Relaxed structures from a DFT study of the reaction SiH2Cl2(g) → SiHCl2* + H* (dissociative adsorption) at the two atoms of one dimer (bare Si and bare Si) on clean Si(001)-2×1

They can include metastable forms and reference structures, such as a clean host or a free molecule. Learned potentials proposed many of the starting structures, and made any amorphous part.

A slab (Cl2H34Si113), relaxed in r2SCAN+rVV10 with the first 64 atoms held:
149
Lattice="15.3748 0 0 0 15.3748 0 0 0 27.5" pbc="T T F"
H 1.922 0.789 6
H 5.766 0.789 6
H 9.609 0.789 6
H 13.453 0.789 6
H 1.922 3.055 6
H 5.766 3.055 6
H 9.609 3.055 6
H 13.453 3.055 6
H 1.922 4.633 6
H 5.766 4.633 6
H 9.609 4.633 6
H 13.453 4.633 6
H 1.922 6.899 6
H 5.766 6.899 6
H 9.609 6.899 6
H 13.453 6.899 6
H 1.922 8.476 6
H 5.766 8.476 6
H 9.609 8.476 6
H 13.453 8.476 6
H 1.922 10.742 6
H 5.766 10.742 6
H 9.609 10.742 6
H 13.453 10.742 6
H 1.922 12.32 6
H 5.766 12.32 6
H 9.609 12.32 6
H 13.453 12.32 6
H 1.922 14.586 6
H 5.766 14.586 6
H 9.609 14.586 6
H 13.453 14.586 6
Si 1.922 1.922 6.968
Si 5.766 1.922 6.968
Si 9.609 1.922 6.968
Si 13.453 1.922 6.968
Si 1.922 5.766 6.968
Si 5.766 5.766 6.968
Si 9.609 5.766 6.968
Si 13.453 5.766 6.968
Si 1.922 9.609 6.968
Si 5.766 9.609 6.968
Si 9.609 9.609 6.968
Si 13.453 9.609 6.968
Si 1.922 13.453 6.968
Si 5.766 13.453 6.968
Si 9.609 13.453 6.968
Si 13.453 13.453 6.968
Si 0 1.922 8.327
Si 3.844 1.922 8.327
Si 7.687 1.922 8.327
Si 11.531 1.922 8.327
Si 0 5.766 8.327
Si 3.844 5.766 8.327
Si 7.687 5.766 8.327
Si 11.531 5.766 8.327
Si 0 9.609 8.327
Si 3.844 9.609 8.327
Si 7.687 9.609 8.327
Si 11.531 9.609 8.327
Si 0 13.453 8.327
Si 3.844 13.453 8.327
Si 7.687 13.453 8.327
Si 11.531 13.453 8.327
Si 3.862 0 9.689
Si 7.623 0 9.684
Si 11.542 0 9.688
Si 15.31 0 9.679
Si 3.902 3.842 9.68
Si 7.668 3.84 9.681
Si 11.587 3.844 9.688
Si 15.351 3.845 9.687
Si 3.862 7.687 9.686
Si 7.641 7.687 9.683
Si 11.565 7.688 9.678
Si 15.316 7.687 9.682
Si 3.902 11.533 9.679
Si 7.668 11.534 9.681
Si 11.586 11.53 9.688
Si 15.35 11.531 9.686
Si 1.888 -0.001 10.937
Si 9.573 0.002 10.95
Si 1.949 3.845 10.939
Si 9.627 3.84 10.947
Si 1.893 7.686 10.944
Si 9.603 7.689 10.936
Si 1.947 11.531 10.936
Si 9.626 11.537 10.948
Si 5.741 -0.001 11.149
Si 13.424 0 11.137
Si 5.791 3.835 11.133
Si 13.475 3.852 11.15
Si 5.75 7.686 11.132
Si 13.437 7.687 11.144
Si 5.791 11.539 11.133
Si 13.475 11.522 11.15
Si 1.918 1.922 12.262
Si 9.606 1.922 12.28
Si 1.927 5.763 12.272
Si 9.679 5.769 12.258
Si 1.924 9.613 12.265
Si 9.678 9.609 12.26
Si 1.92 13.452 12.264
Si 9.606 13.457 12.28
Si 13.456 1.92 12.544
Si 5.753 5.761 12.531
Si 5.751 9.612 12.529
Si 13.456 13.454 12.543
Si 5.769 1.923 12.56
Si 13.443 5.772 12.564
Si 13.443 9.602 12.564
Si 5.769 13.45 12.559
Si 0.105 1.812 13.8
Si 7.794 1.808 13.828
Si 3.733 2.024 13.797
Si 11.434 2.023 13.804
Si 3.741 5.651 13.809
Si 7.799 5.76 13.75
Si 11.417 5.78 13.825
Si 0.107 5.875 13.802
Si 0.107 9.497 13.801
Si 7.794 9.612 13.753
Si 11.417 9.594 13.825
Si 3.736 9.721 13.799
Si 3.735 13.347 13.8
Si 11.435 13.355 13.803
Si 0.106 13.558 13.8
Si 7.794 13.566 13.827
Si 10.55 0.001 14.545
Si 0.985 3.844 14.533
Si 8.767 3.797 14.54
Si 2.872 7.686 14.543
Si 0.987 11.527 14.534
Si 8.762 11.576 14.542
Si 2.841 15.373 14.531
Si 8.843 7.686 14.569
Si 10.972 3.879 15.21
Si 11.058 7.687 15.22
Si 10.971 11.496 15.204
Si 8.325 -0.001 15.275
Si 3.211 3.832 15.259
Si 0.646 7.686 15.261
Si 3.215 11.534 15.259
Si 0.619 15.373 15.263
H 7.98 7.688 16.52
Cl 5.618 9.221 17.048
Cl 5.825 5.881 17.07
Si 6.806 7.62 17.457
H 7.244 7.656 18.861

A slab (Cl2H34Si113), relaxed in r2SCAN+rVV10 with the first 64 atoms held:
149
Lattice="15.3748 0 0 0 15.3748 0 0 0 27.5" pbc="T T F"
H 1.922 0.789 6
H 5.766 0.789 6
H 9.609 0.789 6
H 13.453 0.789 6
H 1.922 3.055 6
H 5.766 3.055 6
H 9.609 3.055 6
H 13.453 3.055 6
H 1.922 4.633 6
H 5.766 4.633 6
H 9.609 4.633 6
H 13.453 4.633 6
H 1.922 6.899 6
H 5.766 6.899 6
H 9.609 6.899 6
H 13.453 6.899 6
H 1.922 8.476 6
H 5.766 8.476 6
H 9.609 8.476 6
H 13.453 8.476 6
H 1.922 10.742 6
H 5.766 10.742 6
H 9.609 10.742 6
H 13.453 10.742 6
H 1.922 12.32 6
H 5.766 12.32 6
H 9.609 12.32 6
H 13.453 12.32 6
H 1.922 14.586 6
H 5.766 14.586 6
H 9.609 14.586 6
H 13.453 14.586 6
Si 1.922 1.922 6.968
Si 5.766 1.922 6.968
Si 9.609 1.922 6.968
Si 13.453 1.922 6.968
Si 1.922 5.766 6.968
Si 5.766 5.766 6.968
Si 9.609 5.766 6.968
Si 13.453 5.766 6.968
Si 1.922 9.609 6.968
Si 5.766 9.609 6.968
Si 9.609 9.609 6.968
Si 13.453 9.609 6.968
Si 1.922 13.453 6.968
Si 5.766 13.453 6.968
Si 9.609 13.453 6.968
Si 13.453 13.453 6.968
Si 0 1.922 8.327
Si 3.844 1.922 8.327
Si 7.687 1.922 8.327
Si 11.531 1.922 8.327
Si 0 5.766 8.327
Si 3.844 5.766 8.327
Si 7.687 5.766 8.327
Si 11.531 5.766 8.327
Si 0 9.609 8.327
Si 3.844 9.609 8.327
Si 7.687 9.609 8.327
Si 11.531 9.609 8.327
Si 0 13.453 8.327
Si 3.844 13.453 8.327
Si 7.687 13.453 8.327
Si 11.531 13.453 8.327
Si 3.858 0 9.684
Si 7.623 0 9.681
Si 11.548 0 9.685
Si 15.309 0 9.683
Si 3.908 3.844 9.681
Si 7.673 3.843 9.684
Si 11.595 3.844 9.684
Si 15.357 3.843 9.686
Si 3.858 7.687 9.685
Si 7.623 7.687 9.68
Si 11.548 7.687 9.685
Si 15.31 7.687 9.682
Si 3.908 11.531 9.681
Si 7.673 11.532 9.685
Si 11.594 11.531 9.684
Si 15.357 11.531 9.686
Si 1.889 0 10.941
Si 9.578 0 10.938
Si 1.954 3.843 10.939
Si 9.64 3.845 10.945
Si 1.889 7.687 10.942
Si 9.578 7.687 10.938
Si 1.954 11.532 10.939
Si 9.64 11.531 10.945
Si 5.735 0 11.138
Si 13.423 0 11.144
Si 5.796 3.844 11.139
Si 13.481 3.844 11.145
Si 5.736 7.687 11.138
Si 13.425 7.687 11.142
Si 5.796 11.531 11.139
Si 13.481 11.531 11.145
Si 1.923 1.922 12.267
Si 9.607 1.92 12.267
Si 1.924 5.764 12.268
Si 9.608 5.768 12.268
Si 1.924 9.611 12.268
Si 9.608 9.608 12.266
Si 1.923 13.453 12.267
Si 9.607 13.455 12.268
Si 5.765 1.921 12.546
Si 5.774 5.765 12.545
Si 5.773 9.609 12.545
Si 5.765 13.453 12.545
Si 13.452 1.922 12.555
Si 13.453 5.767 12.553
Si 13.453 9.608 12.554
Si 13.452 13.453 12.555
Si 0.108 1.814 13.805
Si 7.79 1.813 13.799
Si 3.739 2.031 13.802
Si 11.421 2.027 13.805
Si 3.747 5.653 13.796
Si 11.416 5.665 13.792
Si 0.108 5.869 13.805
Si 7.796 5.885 13.805
Si 0.108 9.503 13.805
Si 7.796 9.489 13.804
Si 3.746 9.723 13.796
Si 11.416 9.71 13.791
Si 3.739 13.345 13.802
Si 11.422 13.349 13.807
Si 0.108 13.558 13.805
Si 7.79 13.561 13.8
Si 2.862 0 14.539
Si 10.528 0.001 14.54
Si 0.995 3.842 14.54
Si 8.667 3.849 14.522
Si 2.875 7.688 14.52
Si 0.995 11.53 14.539
Si 8.667 11.525 14.522
Si 10.573 7.688 14.623
Si 10.886 3.85 15.244
Si 0.66 7.686 15.244
Si 10.886 11.525 15.244
Si 0.636 -0.001 15.26
Si 8.303 0 15.262
Si 3.221 3.845 15.262
Si 8.291 7.687 15.3
Si 3.221 11.531 15.262
H 11.376 7.693 16.37
Cl 13.37 6.012 17.532
Cl 13.378 9.372 17.524
Si 12.25 7.695 17.614
H 11.396 7.7 18.811

A slab (Cl2H34Si113), relaxed in r2SCAN+rVV10 with the first 64 atoms held:
149
Lattice="15.3748 0 0 0 15.3748 0 0 0 27.5" pbc="T T F"
H 1.922 0.789 6
H 5.766 0.789 6
H 9.609 0.789 6
H 13.453 0.789 6
H 1.922 3.055 6
H 5.766 3.055 6
H 9.609 3.055 6
H 13.453 3.055 6
H 1.922 4.633 6
H 5.766 4.633 6
H 9.609 4.633 6
H 13.453 4.633 6
H 1.922 6.899 6
H 5.766 6.899 6
H 9.609 6.899 6
H 13.453 6.899 6
H 1.922 8.476 6
H 5.766 8.476 6
H 9.609 8.476 6
H 13.453 8.476 6
H 1.922 10.742 6
H 5.766 10.742 6
H 9.609 10.742 6
H 13.453 10.742 6
H 1.922 12.32 6
H 5.766 12.32 6
H 9.609 12.32 6
H 13.453 12.32 6
H 1.922 14.586 6
H 5.766 14.586 6
H 9.609 14.586 6
H 13.453 14.586 6
Si 1.922 1.922 6.968
Si 5.766 1.922 6.968
Si 9.609 1.922 6.968
Si 13.453 1.922 6.968
Si 1.922 5.766 6.968
Si 5.766 5.766 6.968
Si 9.609 5.766 6.968
Si 13.453 5.766 6.968
Si 1.922 9.609 6.968
Si 5.766 9.609 6.968
Si 9.609 9.609 6.968
Si 13.453 9.609 6.968
Si 1.922 13.453 6.968
Si 5.766 13.453 6.968
Si 9.609 13.453 6.968
Si 13.453 13.453 6.968
Si 0 1.922 8.327
Si 3.844 1.922 8.327
Si 7.687 1.922 8.327
Si 11.531 1.922 8.327
Si 0 5.766 8.327
Si 3.844 5.766 8.327
Si 7.687 5.766 8.327
Si 11.531 5.766 8.327
Si 0 9.609 8.327
Si 3.844 9.609 8.327
Si 7.687 9.609 8.327
Si 11.531 9.609 8.327
Si 0 13.453 8.327
Si 3.844 13.453 8.327
Si 7.687 13.453 8.327
Si 11.531 13.453 8.327
Si 3.862 0 9.686
Si 7.625 0 9.684
Si 11.547 0 9.684
Si 15.31 0 9.681
Si 3.91 3.843 9.683
Si 7.671 3.843 9.686
Si 11.593 3.844 9.683
Si 15.359 3.844 9.685
Si 3.86 7.687 9.686
Si 7.621 7.687 9.68
Si 11.547 7.687 9.684
Si 15.311 7.687 9.681
Si 3.909 11.531 9.683
Si 7.668 11.533 9.684
Si 11.593 11.53 9.683
Si 15.359 11.531 9.684
Si 1.89 0 10.938
Si 9.579 0 10.943
Si 1.955 3.844 10.94
Si 9.638 3.843 10.943
Si 1.89 7.688 10.94
Si 9.576 7.686 10.935
Si 1.954 11.53 10.941
Si 9.636 11.534 10.94
Si 5.739 0 11.145
Si 13.424 0 11.14
Si 5.796 3.843 11.146
Si 13.482 3.844 11.139
Si 5.737 7.687 11.142
Si 13.425 7.687 11.138
Si 5.794 11.531 11.145
Si 13.482 11.53 11.138
Si 1.922 1.922 12.266
Si 9.612 1.922 12.271
Si 1.924 5.766 12.268
Si 9.608 5.766 12.264
Si 1.922 9.609 12.27
Si 9.604 9.611 12.255
Si 1.922 13.453 12.266
Si 9.611 13.454 12.271
Si 13.453 1.923 12.547
Si 13.454 5.767 12.547
Si 13.453 9.607 12.546
Si 13.454 13.451 12.545
Si 5.769 1.92 12.557
Si 5.774 5.766 12.553
Si 5.772 9.608 12.553
Si 5.768 13.454 12.555
Si 0.105 1.813 13.799
Si 7.801 1.815 13.81
Si 3.736 2.027 13.804
Si 11.43 2.034 13.804
Si 3.741 5.66 13.803
Si 11.416 5.659 13.78
Si 0.106 5.871 13.801
Si 7.802 5.881 13.809
Si 0.103 9.499 13.805
Si 7.802 9.488 13.804
Si 3.74 9.716 13.804
Si 11.41 9.711 13.768
Si 3.735 13.349 13.804
Si 11.431 13.343 13.802
Si 0.105 13.558 13.799
Si 7.798 13.558 13.809
Si 2.84 0.001 14.536
Si 10.556 0.001 14.54
Si 0.989 3.842 14.534
Si 8.687 3.85 14.533
Si 2.854 7.687 14.538
Si 0.987 11.529 14.536
Si 8.681 11.522 14.526
Si 10.592 7.686 14.63
Si 10.906 11.519 15.243
Si 0.615 -0.001 15.261
Si 8.335 -0.001 15.261
Si 3.213 3.844 15.259
Si 10.91 3.854 15.255
Si 0.629 7.684 15.262
Si 8.303 7.686 15.3
Si 3.211 11.532 15.259
H 11.492 7.648 16.224
Si 11.286 8.2 17.643
H 10.227 9.213 17.667
Cl 13.09 8.981 18.123
Cl 10.819 6.59 18.769
